Relaxed surfaces of OsW2N (P4/nmm)

Miller indices refer to the conventional cell with roughly a = 3.0 Å, c = 11.4 Å. A slab's termination, or an adsorbate's site, needn't be the most stable one. Unless it was free, the lattice is the bulk crystal's, which may come from another functional.

A (001) slab (2 N, 2 Os and 4 W atoms), relaxed in r2SCAN:
8
Lattice="2.9366 0 0 0 2.9366 0 0 0 24.5395" pbc="T T F"
N 2.202 2.202 7.431
W 0.734 0.734 7.652
W 2.202 2.202 9.606
Os 0.734 0.734 11.355
Os 2.202 2.202 13.185
W 0.734 0.734 14.933
W 2.202 2.202 16.888
N 0.734 0.734 17.109
